Relaxed surfaces of HfTi2N3 (P-3m1)

Miller indices refer to the conventional cell with roughly a = 3.1 Å, c = 7.5 Å. A slab's termination, or an adsorbate's site, needn't be the most stable one. Unless it was free, the lattice is the bulk crystal's, which may come from another functional.

A (10-12) slab (4 Hf, 12 N and 8 Ti atoms), relaxed in RPBE:
24
Lattice="3.1139 0 0 0 9.2739 0 0 0 21.6692" pbc="T T F"
N 1.557 1.477 7.539
N 1.557 4.562 7.465
N 1.557 7.738 7.495
Hf 0 6.178 7.562
Ti 0 2.928 7.695
Ti 0 0.016 7.753
Ti 1.557 1.437 9.747
N 0 2.961 9.693
N 0 6.184 9.658
N 0 9.203 9.742
Hf 1.557 4.569 9.765
Ti 1.557 7.722 9.831
Ti 0 9.122 11.838
Hf 0 3.001 11.904
Ti 0 6.133 11.922
N 1.557 7.641 11.928
N 1.557 1.386 12.011
N 1.557 4.609 11.976
Ti 1.557 7.554 13.917
Ti 1.557 4.642 13.974
Hf 1.557 1.392 14.107
N 0 6.093 14.13
N 0 3.008 14.204
N 0 9.106 14.174

A (10-12) slab with O added as an adsorbate (8 Hf, 24 N, 1 O and 16 Ti atoms), relaxed in RPBE with the first 24 atoms held:
49
Lattice="6.2277 0 0 0 9.2739 0 0 0 21.6692" pbc="T T F"
N 1.557 4.562 6.215
N 4.671 4.562 6.215
N 1.557 7.738 6.245
N 4.671 7.738 6.245
N 1.557 1.477 6.289
N 4.671 1.477 6.289
Hf 0 6.178 6.312
Hf 3.114 6.178 6.312
Ti 0 2.928 6.445
Ti 3.114 2.928 6.445
Ti 0 0.016 6.503
Ti 3.114 0.016 6.503
N 0 2.961 8.443
N 3.114 2.961 8.443
N 0 6.184 8.408
N 3.114 6.184 8.408
Ti 1.557 1.437 8.497
Ti 4.671 1.437 8.497
Hf 1.557 4.569 8.515
Hf 4.671 4.569 8.515
N 0 9.203 8.492
N 3.114 9.203 8.492
Ti 1.557 7.722 8.581
Ti 4.671 7.722 8.581
Ti 0 6.141 10.64
Ti 3.114 6.155 10.618
Ti 0 9.172 10.616
Ti 3.114 9.201 10.626
Hf 0 2.943 10.675
Hf 3.114 2.948 10.723
N 1.563 4.607 10.721
N 4.665 4.607 10.721
N 1.563 7.659 10.662
N 4.664 7.659 10.662
N 1.559 1.393 10.814
N 4.668 1.393 10.815
Ti 1.564 7.582 12.629
Ti 4.663 7.582 12.629
Ti 1.538 4.688 12.699
Ti 4.689 4.688 12.699
N 0 9.031 12.672
N 0 3.213 12.789
N 0 6.135 12.831
N 3.114 6.118 12.85
N 3.114 3.018 12.984
N 3.114 9.145 13.006
Hf 1.47 1.416 13.191
Hf 4.758 1.416 13.19
O 0 1.407 14.611

A (10-12) slab with O added as an adsorbate (8 Hf, 24 N, 1 O and 16 Ti atoms), relaxed in RPBE with the first 24 atoms held:
49
Lattice="6.2277 0 0 0 9.2739 0 0 0 21.6692" pbc="T T F"
N 1.557 4.562 6.215
N 4.671 4.562 6.215
N 1.557 7.738 6.245
N 4.671 7.738 6.245
N 1.557 1.477 6.289
N 4.671 1.477 6.289
Hf 0 6.178 6.312
Hf 3.114 6.178 6.312
Ti 0 2.928 6.445
Ti 3.114 2.928 6.445
Ti 0 0.016 6.503
Ti 3.114 0.016 6.503
N 0 2.961 8.443
N 3.114 2.961 8.443
N 0 6.184 8.408
N 3.114 6.184 8.408
Ti 1.557 1.437 8.497
Ti 4.671 1.437 8.497
Hf 1.557 4.569 8.515
Hf 4.671 4.569 8.515
N 0 9.203 8.492
N 3.114 9.203 8.492
Ti 1.557 7.722 8.581
Ti 4.671 7.722 8.581
Ti 0.005 6.146 10.65
Ti 3.109 6.146 10.65
Ti 0.048 9.181 10.614
Ti 3.065 9.181 10.614
N 1.557 1.396 10.678
Hf 0.03 2.959 10.685
Hf 3.084 2.96 10.686
N 1.557 4.607 10.74
N 4.671 4.603 10.737
N 1.557 7.659 10.679
N 4.671 7.658 10.679
N 4.671 1.391 10.77
Ti 4.671 7.565 12.649
Ti 4.671 4.649 12.722
Ti 1.556 4.691 12.727
Ti 1.557 7.612 12.66
N 6.217 9.12 12.847
Hf 4.67 1.389 12.886
N 3.145 3.068 12.904
N 6.195 3.069 12.902
N 3.114 6.121 12.85
N 6.227 6.121 12.85
N 3.123 9.121 12.851
Hf 1.554 1.46 13.449
O 1.535 1.406 15.249
